Relaxed structures from a DFT study of an O vacancy near the interface of orthorhombic Hf0.5Zr0.5O2(100) on amorphous Al2O3

They can include metastable forms and reference structures, such as a clean host or a free molecule. Learned potentials proposed many of the starting structures, and made any amorphous part.

A reaction's end (Al54H2Hf25O180Zr25), relaxed in r2SCAN:
286
Lattice="11.3069 0 0 0.0483 11.343 0 0 0 24.4208" pbc="T T T"
O 6.202 1.586 0.09
O 7.105 3.963 0.057
O 3.614 8.178 0.104
O 7.499 8.706 0.117
O 4.484 10.764 0.094
O 1.384 3.409 0.165
O 4.685 4.478 0.215
O 8.616 6.124 0.152
O 10.072 10.083 0.372
O 8.956 2.173 0.469
O 11.124 6.449 0.511
O 1.815 10.988 0.505
Zr 6.421 11.088 0.94
Zr 4.138 6.385 1.046
Zr 1.91 1.649 1.136
Zr 8.863 4.26 1.144
Zr 11.094 8.323 1.218
Hf 1.072 5.068 1.413
Hf 9.867 0.619 1.535
Hf 5.54 3.038 1.45
Hf 7.54 7.217 1.495
Hf 3.248 9.728 1.456
O 3.787 1.819 1.791
O 8.169 10.946 1.956
O 10.65 4.029 2.056
O 1.543 8.592 2.054
O 5.925 6.165 2.22
O 9.441 7.92 2.408
O 0.408 1.135 2.484
O 2.795 5.636 2.522
O 5.088 10.206 2.461
O 7.309 3.409 2.558
O 6.065 1.211 2.69
O 3.862 7.996 2.72
O 1.629 3.394 2.776
O 8.367 5.673 2.786
O 10.574 10.27 2.841
O 0.373 6.396 3.095
O 7.095 8.54 3.096
O 2.639 10.943 3.103
O 9.389 1.763 3.199
O 4.874 3.933 3.209
Zr 4.348 0.645 3.712
Zr 8.805 9.66 3.699
Zr 11.143 2.894 3.773
Zr 2.113 7.428 3.781
Zr 6.587 5.131 3.858
Hf 7.554 1.848 4.062
Hf 3.07 4.087 4.105
Hf 9.88 6.372 4.065
Hf 5.326 8.658 4.075
Hf 0.8 10.901 4.082
O 3.164 2.024 4.606
O 9.995 4.34 4.645
O 0.942 8.862 4.633
O 7.716 11.121 4.606
O 5.438 6.617 4.687
O 0.141 1.28 5.118
O 2.408 5.826 5.127
O 9.216 8.098 5.084
O 4.684 10.393 5.098
O 6.936 3.536 5.183
O 5.798 1.31 5.351
O 1.305 3.555 5.4
O 8.091 5.838 5.374
O 3.551 8.129 5.366
O 10.362 10.373 5.415
O 8.84 2.026 5.814
O 4.347 4.296 5.83
O 11.124 6.564 5.807
O 6.627 8.852 5.787
O 2.082 11.086 5.812
Zr 1.946 1.791 6.397
Zr 8.748 4.091 6.407
Zr 4.23 6.37 6.401
Zr 11.008 8.633 6.39
Zr 6.512 10.909 6.372
Hf 9.977 0.62 6.707
Hf 5.502 2.883 6.731
Hf 0.967 5.147 6.721
Hf 7.769 7.428 6.704
Hf 3.253 9.703 6.719
O 6.086 6.267 7.247
O 3.789 1.727 7.262
O 10.584 3.986 7.286
O 1.535 8.573 7.284
O 8.327 10.815 7.286
O 0.449 1.115 7.726
O 2.737 5.658 7.715
O 5.043 10.206 7.743
O 7.269 3.415 7.763
O 9.531 7.952 7.762
O 6.161 1.156 8.007
O 1.612 3.394 8.049
O 8.458 5.68 7.989
O 3.901 7.956 7.984
O 10.66 10.201 8.017
O 7.176 8.526 8.44
O 9.399 1.765 8.47
O 4.905 3.983 8.481
O 0.375 6.285 8.457
O 2.67 10.822 8.465
Zr 4.391 0.6 9.008
Zr 11.101 2.875 9.045
Zr 6.638 5.161 9.017
Zr 2.12 7.385 9.004
Zr 8.865 9.712 9.064
Hf 0.821 10.837 9.286
Hf 7.607 1.863 9.409
Hf 3.104 4.023 9.358
Hf 9.883 6.394 9.361
Hf 5.387 8.592 9.36
O 5.389 6.545 9.826
O 3.188 1.983 9.908
O 0.949 8.824 9.931
O 7.702 11.164 9.933
O 10.047 4.365 9.983
O 0.179 1.206 10.298
O 2.439 5.738 10.251
O 7.028 3.591 10.356
O 9.296 8.119 10.421
O 4.723 10.348 10.369
O 8.068 5.891 10.558
O 3.539 8.056 10.629
O 10.306 10.438 10.629
O 5.739 1.365 10.68
O 1.298 3.508 10.721
O 6.744 8.876 11.013
O 8.887 2.002 11.164
O 4.352 4.222 11.222
O 11.126 6.614 11.203
O 2.091 10.957 11.159
Zr 1.869 1.608 11.508
Zr 4.145 6.278 11.623
Zr 6.521 10.876 11.649
Zr 8.636 4.159 11.668
Zr 11.056 8.764 11.665
Hf 0.835 5.081 11.921
Hf 7.859 7.419 11.97
Hf 3.324 9.567 11.983
Hf 10.021 0.611 12.189
Hf 5.334 2.715 12.23
O 5.952 6.706 12.388
H 5.072 9.868 12.543
O 10.476 4.115 12.653
O 2.407 5.96 12.747
O 8.447 10.688 12.707
O 3.405 1.959 12.758
O 1.545 8.54 12.787
O 0.412 1.643 12.941
O 7.108 3.368 12.981
O 8.357 5.711 13.124
O 9.626 8.103 13.137
O 11.186 10.36 13.108
O 6.036 0.898 13.173
O 3.926 7.769 13.384
O 7.279 8.324 13.793
O 9.453 1.946 13.896
O 1.385 3.894 13.897
O 3.045 10.371 13.897
Al 10.984 2.976 13.953
Al 5.644 7.594 14.012
Al 2.19 7.192 14.053
Al 8.628 9.515 14.1
Al 2.878 2.87 14.191
O 4.415 3.745 14.152
Al 1.304 9.927 14.194
H 5.631 10.177 14.172
Al 7.92 2.644 14.356
O 0.326 6.386 14.463
Al 10.171 7.348 14.73
Al 6.286 0.214 14.838
Al 7.732 5.631 14.767
O 5.97 5.963 14.841
Al 4.478 5.092 15.239
Al 4.288 9.98 15.192
O 2.798 5.825 15.35
O 1.667 8.433 15.289
O 7.804 10.547 15.306
O 6.981 1.722 15.448
O 8.138 4.049 15.428
Al 0.979 4.974 15.4
O 10.05 9.033 15.393
O 2.283 2.115 15.562
O 10.831 3.852 15.599
O 5.203 8.387 15.575
O 0.818 10.966 15.632
O 8.905 6.589 15.723
O 4.981 0.106 16.017
Al 1.629 0.917 16.551
O 3.231 9.961 16.631
Al 11.021 9.96 16.567
Al 9.399 3.902 16.693
O 4.43 4.839 16.987
Al 2.224 8.631 16.975
Al 8.201 10.27 16.989
Al 7.301 1.926 17.143
Al 6.097 8.108 17.081
O 1.181 5.244 17.219
O 9.06 2.256 17.302
O 7.845 8.588 17.348
Al 2.933 5.66 17.501
O 6.645 6.412 17.457
O 9.813 10.849 17.454
Al 4.305 11.057 17.599
Al 8.558 6.853 17.66
O 7.282 0.26 17.776
O 0.416 1.359 17.78
O 3.116 7.379 17.791
O 0.718 9.162 17.802
O 2.763 0.698 17.909
O 6.45 3.178 17.874
Al 5.94 4.809 17.922
O 9.013 5.05 17.982
O 5.36 9.431 17.967
O 10.323 7.152 18.247
Al 10.058 1.127 18.289
Al 0.215 5.862 18.586
O 5.039 0.29 19.098
Al 1.598 1.112 19.205
O 3.109 5.358 19.321
Al 11.337 8.342 19.294
Al 6.882 0.119 19.48
O 1.214 7.014 19.478
Al 5.017 9.234 19.65
O 1.667 2.872 19.75
O 5.844 4.915 19.683
O 7.984 6.79 19.722
O 10.202 2.157 19.791
O 10.857 4.769 19.793
Al 3.06 7.253 19.771
O 8.826 0.208 19.945
O 5.002 7.485 19.876
O 3.23 9.218 19.862
Al 9.043 5.142 19.961
O 0.509 11.186 19.985
O 9.816 8.901 20.138
O 8.108 3.717 20.322
Al 3.053 3.891 20.255
Al 6.304 6.44 20.337
O 6.829 1.627 20.393
O 4.442 2.834 20.356
Al 0.083 3.238 20.427
O 6.453 10.024 20.384
Al 4.393 1.089 20.501
Al 6.271 3.366 20.499
O 2.714 0.57 20.555
Al 8.609 2.002 20.634
Al 10.243 10.586 20.662
Al 2.042 10.247 20.756
O 0.813 8.944 20.97
Al 8.9 7.691 21.145
O 9.312 5.991 21.579
O 3.032 7.178 21.801
O 2.521 4.303 21.946
O 4.981 0.301 21.995
O 0.22 2.775 22.13
O 6.403 6.246 22.077
O 7.744 8.691 22.052
Al 6.306 10.318 22.124
O 6.233 3.506 22.301
O 8.748 2.063 22.399
O 0.464 6.351 22.438
Al 0.271 8.109 22.407
O 2.768 10.098 22.427
O 10.276 10.574 22.41
O 5.289 8.899 22.547
Al 2.125 5.908 22.644
Al 3.586 8.557 22.799
Al 1.795 2.99 22.921
O 9.871 7.989 22.911
Al 3.616 0.136 23.132
Al 6.578 7.778 23.106
Al 10.055 6.004 23.294
O 2.732 1.612 23.399
Al 7.31 2.482 23.412
Al 10.188 2.473 23.415
Al 6.046 4.973 23.404
Al 8.84 9.582 23.405
O 7.439 10.883 23.378
O 10.029 4.226 23.774
O 0.814 8.94 23.826
Al 0.243 10.681 23.813
O 11.141 1.101 24.228
O 5.916 6.684 24.332
O 2.41 5.839 24.373

A reaction's end (Al54H2Hf25O180Zr25), relaxed in r2SCAN:
286
Lattice="11.3069 0 0 0.0483 11.343 0 0 0 24.4208" pbc="T T T"
O 7.114 3.96 0.046
O 6.202 1.588 0.083
O 3.616 8.175 0.102
O 7.512 8.702 0.116
O 4.492 10.76 0.086
O 1.396 3.405 0.17
O 4.694 4.477 0.213
O 8.622 6.121 0.151
O 10.081 10.081 0.371
O 8.975 2.172 0.48
O 11.131 6.452 0.507
O 1.824 10.984 0.502
Zr 6.426 11.09 0.944
Zr 1.916 1.642 1.14
Zr 8.868 4.253 1.148
Zr 4.144 6.383 1.051
Zr 11.101 8.323 1.227
Hf 1.077 5.066 1.418
Hf 9.874 0.616 1.541
Hf 5.545 3.036 1.451
Hf 7.549 7.211 1.5
Hf 3.257 9.725 1.456
O 3.795 1.815 1.787
O 8.175 10.942 1.954
O 10.656 4.029 2.06
O 1.553 8.589 2.057
O 5.934 6.157 2.223
O 9.448 7.913 2.408
O 0.415 1.128 2.487
O 2.802 5.629 2.522
O 5.097 10.2 2.451
O 7.315 3.403 2.554
O 6.071 1.207 2.689
O 3.871 7.989 2.718
O 1.635 3.388 2.78
O 8.375 5.666 2.788
O 10.581 10.261 2.844
O 0.381 6.393 3.093
O 7.104 8.536 3.092
O 2.645 10.941 3.099
O 9.396 1.758 3.204
O 4.88 3.926 3.21
Zr 4.355 0.635 3.714
Zr 8.813 9.65 3.705
Zr 11.153 2.884 3.78
Zr 2.122 7.42 3.785
Zr 6.596 5.119 3.864
Hf 7.562 1.838 4.067
Hf 3.077 4.076 4.111
Hf 9.891 6.359 4.071
Hf 5.338 8.643 4.075
Hf 0.808 10.891 4.088
O 3.175 2.014 4.611
O 0.954 8.853 4.637
O 7.728 11.114 4.604
O 10.006 4.329 4.651
O 5.448 6.603 4.692
O 0.148 1.27 5.119
O 2.416 5.814 5.128
O 9.227 8.084 5.083
O 4.691 10.377 5.08
O 6.942 3.522 5.183
O 5.804 1.295 5.356
O 1.315 3.543 5.407
O 8.1 5.822 5.378
O 3.561 8.114 5.364
O 10.369 10.362 5.422
O 8.846 2.014 5.82
O 4.356 4.282 5.836
O 11.135 6.551 5.81
O 6.646 8.839 5.78
O 2.093 11.078 5.811
Zr 1.95 1.779 6.405
Zr 8.758 4.074 6.416
Zr 4.232 6.354 6.406
Zr 11.013 8.622 6.403
Zr 6.518 10.893 6.374
Hf 9.981 0.605 6.719
Hf 5.504 2.863 6.74
Hf 0.973 5.134 6.733
Hf 7.787 7.414 6.704
Hf 3.255 9.686 6.712
O 3.791 1.707 7.276
O 10.593 3.967 7.296
O 6.09 6.272 7.26
O 1.54 8.565 7.29
O 8.324 10.813 7.301
O 0.455 1.098 7.725
O 2.745 5.641 7.72
O 5.042 10.19 7.705
O 7.269 3.4 7.761
O 9.544 7.933 7.763
O 6.159 1.138 8.022
O 8.467 5.661 7.993
O 3.9 7.936 7.979
O 10.649 10.194 8.029
O 1.621 3.373 8.062
O 7.199 8.517 8.429
O 9.405 1.753 8.483
O 4.907 3.958 8.49
O 0.387 6.268 8.462
O 2.679 10.8 8.468
Zr 4.393 0.559 9.011
Zr 6.644 5.136 9.017
Zr 2.131 7.374 9.02
Zr 11.113 2.853 9.065
Zr 8.85 9.718 9.096
Hf 5.412 8.517 9.333
Hf 0.827 10.807 9.287
Hf 7.614 1.837 9.426
Hf 3.108 3.987 9.374
Hf 9.897 6.389 9.363
O 5.372 6.497 9.833
O 3.198 1.941 9.933
O 0.92 8.789 9.909
O 10.074 4.363 10.003
O 7.699 11.167 9.974
O 0.209 1.181 10.293
O 2.445 5.712 10.255
O 4.791 10.234 10.292
O 7.038 3.578 10.354
O 9.312 8.11 10.423
O 8.07 5.886 10.557
O 10.31 10.434 10.642
O 5.731 1.367 10.704
O 1.319 3.464 10.738
O 3.534 8.06 10.652
O 6.773 8.858 11
O 8.908 2.018 11.171
O 4.368 4.213 11.239
O 11.134 6.605 11.206
O 2.071 10.874 11.171
Zr 1.884 1.527 11.532
Zr 4.113 6.284 11.632
Zr 8.628 4.156 11.67
Zr 11.081 8.757 11.665
Zr 6.394 10.868 11.668
Hf 0.823 5.047 11.904
Hf 7.875 7.425 11.958
Hf 3.453 9.622 12.051
Hf 9.987 0.592 12.195
Hf 5.302 2.715 12.236
H 4.433 11.23 12.192
O 5.933 6.748 12.369
O 10.458 4.122 12.666
O 8.443 10.685 12.715
O 3.38 2.034 12.785
O 2.373 5.947 12.751
O 1.518 8.543 12.833
O 0.391 1.644 12.94
H 5.302 9.628 12.947
O 7.078 3.369 12.987
O 8.334 5.709 13.129
O 9.646 8.099 13.138
O 11.158 10.367 13.125
O 6.143 0.862 13.274
O 3.881 7.739 13.425
O 7.321 8.298 13.816
O 9.421 1.964 13.934
O 1.351 3.917 13.911
Al 5.641 7.65 13.946
Al 10.964 2.976 13.955
O 2.995 10.366 13.955
Al 2.147 7.186 14.055
Al 8.641 9.521 14.075
Al 2.862 2.942 14.201
O 4.419 3.784 14.172
Al 1.258 9.906 14.187
Al 7.897 2.692 14.377
O 0.319 6.412 14.511
Al 10.162 7.366 14.74
Al 7.712 5.688 14.771
Al 6.377 0.33 14.914
O 5.95 6.043 14.85
Al 4.478 5.138 15.241
Al 4.098 9.882 15.244
O 1.684 8.437 15.325
O 7.75 10.537 15.29
O 8.107 4.101 15.448
Al 0.957 4.98 15.415
O 2.782 5.821 15.372
O 10.038 9.063 15.398
O 6.961 1.823 15.546
O 5.255 8.525 15.49
O 2.283 2.158 15.565
O 10.81 3.865 15.608
O 0.824 10.976 15.635
O 8.904 6.611 15.743
O 5.021 11.289 15.853
Al 1.627 0.95 16.533
Al 11.016 9.989 16.57
Al 9.387 3.947 16.694
O 3.188 9.945 16.729
O 4.444 4.858 16.988
Al 6.12 8.149 17.029
Al 2.172 8.608 17.03
Al 8.207 10.293 16.976
Al 7.326 1.99 17.232
O 1.172 5.239 17.235
O 9.073 2.303 17.339
O 7.856 8.617 17.34
O 6.633 6.455 17.448
O 9.806 10.898 17.428
Al 2.928 5.651 17.497
Al 4.324 11.059 17.574
Al 8.554 6.874 17.68
O 7.274 0.283 17.756
O 0.431 1.368 17.781
O 3.119 7.37 17.792
O 0.674 9.172 17.82
O 2.802 0.749 17.864
Al 5.938 4.852 17.942
O 5.365 9.439 17.943
O 6.438 3.208 17.971
O 8.981 5.07 17.996
Al 10.076 1.152 18.299
O 10.32 7.146 18.271
Al 0.221 5.863 18.604
O 5.061 0.312 19.056
Al 1.63 1.12 19.188
O 3.105 5.355 19.321
Al 11.324 8.342 19.313
Al 6.901 0.116 19.476
O 1.219 7.025 19.479
Al 5.011 9.232 19.63
O 5.841 4.951 19.7
O 7.981 6.814 19.724
O 10.211 2.151 19.811
O 1.675 2.871 19.753
O 10.855 4.762 19.794
Al 3.065 7.247 19.778
O 3.225 9.219 19.842
O 8.827 0.209 19.934
O 4.998 7.494 19.88
Al 9.042 5.151 19.965
O 0.524 11.197 19.978
O 9.808 8.917 20.139
O 4.45 2.837 20.34
O 8.116 3.719 20.32
Al 3.06 3.891 20.259
O 6.835 1.626 20.385
Al 0.093 3.236 20.438
Al 6.309 6.468 20.355
O 6.443 10.024 20.365
O 2.743 0.56 20.519
Al 4.42 1.092 20.483
Al 6.276 3.377 20.468
Al 8.613 2.006 20.643
Al 2.048 10.25 20.748
Al 10.256 10.597 20.663
O 0.808 8.953 20.97
Al 8.902 7.704 21.156
O 9.314 5.999 21.576
O 3.032 7.181 21.798
O 2.525 4.305 21.947
O 4.994 0.298 21.978
O 7.738 8.71 22.049
O 0.227 2.774 22.137
O 6.419 6.26 22.088
Al 6.319 10.306 22.116
O 6.233 3.516 22.282
O 8.747 2.063 22.405
O 0.467 6.353 22.433
Al 0.275 8.111 22.41
O 2.777 10.102 22.414
O 10.284 10.587 22.41
O 5.292 8.897 22.546
Al 2.128 5.909 22.648
Al 3.589 8.56 22.802
Al 1.803 2.99 22.927
O 9.87 7.998 22.897
Al 3.633 0.137 23.124
Al 6.585 7.786 23.12
Al 10.059 6.001 23.299
O 2.742 1.609 23.387
Al 7.295 2.487 23.394
Al 10.191 2.47 23.425
Al 6.052 4.976 23.404
Al 8.846 9.591 23.41
O 7.443 10.884 23.376
O 10.037 4.225 23.774
O 0.82 8.94 23.825
Al 0.252 10.683 23.816
O 11.151 1.1 24.232
O 5.92 6.687 24.339
O 2.415 5.838 24.374

A reaction's end (Al54H2Hf25O180Zr25), relaxed in HSE06:
286
Lattice="11.3069 0 0 0.0483 11.343 0 0 0 24.4208" pbc="T T T"
O 6.209 1.591 0.103
O 7.107 3.966 0.073
O 3.614 8.168 0.113
O 7.523 8.675 0.103
O 4.481 10.766 0.097
O 1.38 3.392 0.177
O 4.695 4.49 0.229
O 8.626 6.104 0.17
O 10.069 10.069 0.386
O 8.954 2.183 0.47
O 11.133 6.455 0.515
O 1.812 10.992 0.5
Zr 6.408 11.106 0.949
Zr 1.911 1.637 1.136
Zr 4.144 6.381 1.051
Zr 8.865 4.254 1.15
Zr 11.097 8.312 1.221
Hf 1.074 5.066 1.417
Hf 9.862 0.617 1.542
Hf 5.538 3.042 1.461
Hf 7.549 7.214 1.498
Hf 3.243 9.728 1.458
O 3.777 1.831 1.799
O 8.153 10.96 1.955
O 10.645 4.05 2.072
O 1.53 8.614 2.068
O 5.921 6.193 2.235
O 9.448 7.926 2.414
O 0.408 1.146 2.48
O 2.794 5.649 2.52
O 5.083 10.218 2.459
O 7.304 3.418 2.564
O 6.051 1.221 2.7
O 3.85 8.008 2.728
O 1.62 3.408 2.787
O 8.361 5.675 2.793
O 10.548 10.298 2.862
O 0.379 6.418 3.091
O 7.1 8.557 3.088
O 2.642 10.964 3.095
O 9.392 1.786 3.192
O 4.879 3.96 3.207
Zr 4.341 0.644 3.715
Zr 8.792 9.66 3.698
Zr 11.142 2.898 3.771
Zr 2.109 7.434 3.78
Zr 6.586 5.137 3.856
Hf 7.557 1.854 4.066
Hf 3.072 4.094 4.108
Hf 9.883 6.375 4.068
Hf 5.329 8.658 4.075
Hf 0.799 10.905 4.086
O 3.188 2.036 4.616
O 0.962 8.872 4.646
O 7.74 11.131 4.615
O 10.017 4.35 4.658
O 5.459 6.627 4.701
O 0.151 1.292 5.109
O 2.416 5.837 5.12
O 9.224 8.11 5.079
O 4.695 10.399 5.09
O 6.942 3.547 5.176
O 5.813 1.308 5.359
O 1.319 3.557 5.405
O 8.102 5.839 5.375
O 3.563 8.13 5.369
O 10.389 10.377 5.432
O 8.853 2.048 5.807
O 4.358 4.319 5.826
O 11.136 6.585 5.801
O 6.642 8.873 5.777
O 2.101 11.109 5.803
Zr 1.95 1.796 6.393
Zr 8.751 4.096 6.402
Zr 4.234 6.376 6.398
Zr 11.013 8.638 6.391
Zr 6.518 10.911 6.37
Hf 9.979 0.628 6.706
Hf 5.502 2.89 6.728
Hf 0.967 5.155 6.72
Hf 7.769 7.435 6.702
Hf 3.253 9.71 6.717
O 3.783 1.753 7.273
O 10.58 4.01 7.294
O 6.082 6.294 7.255
O 1.531 8.603 7.298
O 8.323 10.84 7.294
O 0.452 1.13 7.71
O 7.268 3.43 7.744
O 2.736 5.68 7.703
O 5.043 10.224 7.73
O 9.533 7.966 7.754
O 6.153 1.168 8.01
O 8.453 5.692 7.984
O 3.896 7.968 7.985
O 10.652 10.214 8.024
O 1.609 3.409 8.051
O 7.184 8.55 8.431
O 9.409 1.79 8.46
O 4.914 4.004 8.476
O 0.385 6.309 8.451
O 2.68 10.844 8.458
Zr 4.391 0.607 9.003
Zr 11.105 2.884 9.033
Zr 6.643 5.167 9.007
Zr 2.124 7.391 8.998
Zr 8.868 9.716 9.059
Hf 0.828 10.836 9.282
Hf 7.615 1.863 9.401
Hf 3.113 4.023 9.357
Hf 9.887 6.398 9.358
Hf 5.393 8.594 9.357
O 5.409 6.552 9.831
O 3.208 1.991 9.921
O 0.969 8.832 9.943
O 7.721 11.169 9.939
O 10.07 4.375 9.987
O 2.463 5.749 10.237
O 0.201 1.217 10.271
O 7.068 3.605 10.322
O 9.304 8.129 10.412
O 4.739 10.359 10.358
O 8.083 5.892 10.551
O 3.553 8.06 10.625
O 10.322 10.44 10.629
O 5.754 1.371 10.681
O 1.311 3.516 10.715
O 6.751 8.888 11.006
O 8.903 2.011 11.155
O 4.368 4.232 11.228
O 11.136 6.628 11.191
O 2.104 10.975 11.154
Zr 1.862 1.617 11.495
Zr 4.145 6.285 11.615
Zr 6.519 10.88 11.633
Zr 8.637 4.154 11.653
Zr 11.056 8.766 11.658
Hf 0.829 5.085 11.913
Hf 7.851 7.416 11.963
Hf 3.317 9.568 11.981
Hf 10.016 0.609 12.19
Hf 5.31 2.701 12.245
O 5.943 6.716 12.384
H 5.076 9.863 12.534
O 10.471 4.128 12.645
O 2.405 5.963 12.732
O 8.44 10.691 12.71
O 3.381 1.967 12.759
O 1.542 8.543 12.782
O 0.403 1.655 12.916
O 7.106 3.346 12.958
O 8.34 5.7 13.107
O 9.623 8.102 13.124
O 11.189 10.356 13.1
O 6.018 0.876 13.166
O 3.922 7.762 13.379
O 7.282 8.31 13.791
O 9.455 1.95 13.885
Al 10.979 2.986 13.94
O 1.376 3.898 13.895
O 3.043 10.357 13.898
Al 2.19 7.187 14.046
Al 5.641 7.591 14.009
Al 8.621 9.508 14.094
Al 2.858 2.868 14.198
O 4.401 3.731 14.167
Al 1.302 9.915 14.193
H 5.624 10.155 14.17
Al 7.917 2.637 14.341
O 0.32 6.389 14.459
Al 10.162 7.345 14.719
Al 6.281 0.197 14.832
Al 7.724 5.627 14.752
O 5.961 5.954 14.833
Al 4.467 5.088 15.241
Al 4.284 9.963 15.194
O 2.789 5.817 15.342
O 1.668 8.424 15.285
O 7.796 10.531 15.306
O 6.989 1.703 15.433
O 8.132 4.043 15.41
Al 0.97 4.979 15.395
O 10.045 9.027 15.383
O 2.257 2.102 15.558
O 10.823 3.857 15.588
O 5.204 8.374 15.579
O 0.818 10.948 15.635
O 8.9 6.58 15.711
O 4.981 0.087 16.017
Al 1.624 0.902 16.553
O 3.233 9.943 16.636
Al 11.016 9.945 16.564
Al 9.389 3.901 16.678
O 4.423 4.847 16.989
Al 2.217 8.618 16.973
Al 8.198 10.261 16.988
Al 7.305 1.919 17.129
Al 6.101 8.102 17.082
O 1.175 5.241 17.217
O 9.063 2.252 17.29
O 7.845 8.579 17.347
O 9.81 10.84 17.449
Al 2.923 5.652 17.512
O 6.645 6.408 17.461
Al 4.304 11.043 17.599
Al 8.556 6.84 17.656
O 7.29 0.258 17.779
O 0.414 1.336 17.788
O 6.455 3.183 17.833
O 3.102 7.368 17.799
O 0.707 9.14 17.797
O 2.758 0.681 17.907
Al 5.939 4.805 17.92
O 9.014 5.042 17.973
O 5.362 9.419 17.977
Al 10.053 1.12 18.282
O 10.315 7.138 18.257
Al 0.206 5.85 18.587
O 5.039 0.296 19.088
Al 1.595 1.089 19.209
O 3.099 5.341 19.328
Al 11.335 8.327 19.297
Al 6.872 0.115 19.481
O 1.206 6.998 19.481
O 5.848 4.897 19.683
O 7.982 6.771 19.73
Al 5.014 9.211 19.657
O 10.194 2.138 19.791
O 1.663 2.848 19.762
O 10.852 4.747 19.786
Al 3.051 7.24 19.776
O 5 7.465 19.881
O 3.231 9.197 19.872
O 8.817 0.194 19.96
Al 9.041 5.132 19.961
O 0.509 11.167 19.998
O 9.82 8.886 20.146
O 8.108 3.706 20.326
Al 3.045 3.876 20.266
Al 6.305 6.423 20.342
O 6.824 1.623 20.395
O 4.438 2.826 20.378
Al 0.076 3.218 20.427
O 6.43 10.027 20.393
Al 4.391 1.078 20.501
Al 6.271 3.36 20.521
O 2.716 0.546 20.551
Al 8.604 1.989 20.639
Al 10.239 10.571 20.668
Al 2.042 10.228 20.762
O 0.813 8.928 20.975
Al 8.9 7.677 21.151
O 9.32 5.981 21.579
O 3.03 7.166 21.811
O 4.969 0.296 22.001
O 2.505 4.293 21.953
O 7.742 8.685 22.045
O 0.209 2.768 22.133
O 6.404 6.239 22.083
Al 6.291 10.312 22.135
O 6.242 3.507 22.319
O 8.743 2.059 22.405
Al 0.263 8.105 22.414
O 2.768 10.082 22.432
O 10.268 10.553 22.418
O 0.465 6.349 22.451
O 5.289 8.885 22.555
Al 2.122 5.9 22.654
Al 3.587 8.544 22.806
Al 1.78 2.982 22.929
O 9.864 7.975 22.912
Al 3.603 0.127 23.135
Al 6.585 7.77 23.107
Al 10.057 5.998 23.3
O 2.719 1.604 23.404
Al 7.32 2.489 23.429
Al 10.182 2.471 23.421
Al 6.054 4.975 23.419
Al 8.832 9.565 23.409
O 7.417 10.861 23.4
O 10.031 4.222 23.788
O 0.801 8.936 23.836
Al 0.226 10.671 23.821
O 11.123 1.089 24.233
O 5.922 6.681 24.338
O 2.42 5.826 24.38
